Relaxed crystal structures

Ba4SbAsO (I4mm), relaxed in r2SCAN+rVV10:
{"group": "I4mm", "cell": {"a": 5.152, "c": 18.189}, "sites": [["Ba", "2a", 0, 0, 0], ["Ba", "2a", 0, 0, 0.3555], ["Ba", "4b", 0, 0.5, 0.163], ["Sb", "2a", 0, 0, 0.8051], ["As", "2a", 0, 0, 0.5342], ["O", "2a", 0, 0, 0.1422]]}

Ba3ZnON2 (P4/mmm), relaxed in r2SCAN+rVV10:
{"group": "P4/mmm", "cell": {"a": 4.081, "c": 9.143}, "sites": [["Ba", "1a", 0, 0, 0], ["Ba", "2h", 0.5, 0.5, 0.2822], ["Zn", "1b", 0, 0, 0.5], ["O", "1c", 0.5, 0.5, 0], ["N", "2g", 0, 0, 0.3009]]}

Ba8As5Cl (I-4), relaxed in r2SCAN+rVV10:
{"group": "I-4", "cell": {"a": 9.909, "c": 9.901}, "sites": [["Ba", "8g", 0.0686, 0.3135, 0.9348], ["Ba", "8g", 0.0745, 0.1738, 0.3064], ["As", "2a", 0, 0, 0], ["As", "8g", 0.1292, 0.2465, 0.6229], ["Cl", "2c", 0, 0.5, 0.25]]}

Ba4BiAsO (I4mm), relaxed in r2SCAN+rVV10:
{"group": "I4mm", "cell": {"a": 5.169, "c": 18.385}, "sites": [["Ba", "2a", 0, 0, 0], ["Ba", "2a", 0, 0, 0.3566], ["Ba", "4b", 0, 0.5, 0.1608], ["Bi", "2a", 0, 0, 0.8048], ["As", "2a", 0, 0, 0.5341], ["O", "2a", 0, 0, 0.1395]]}
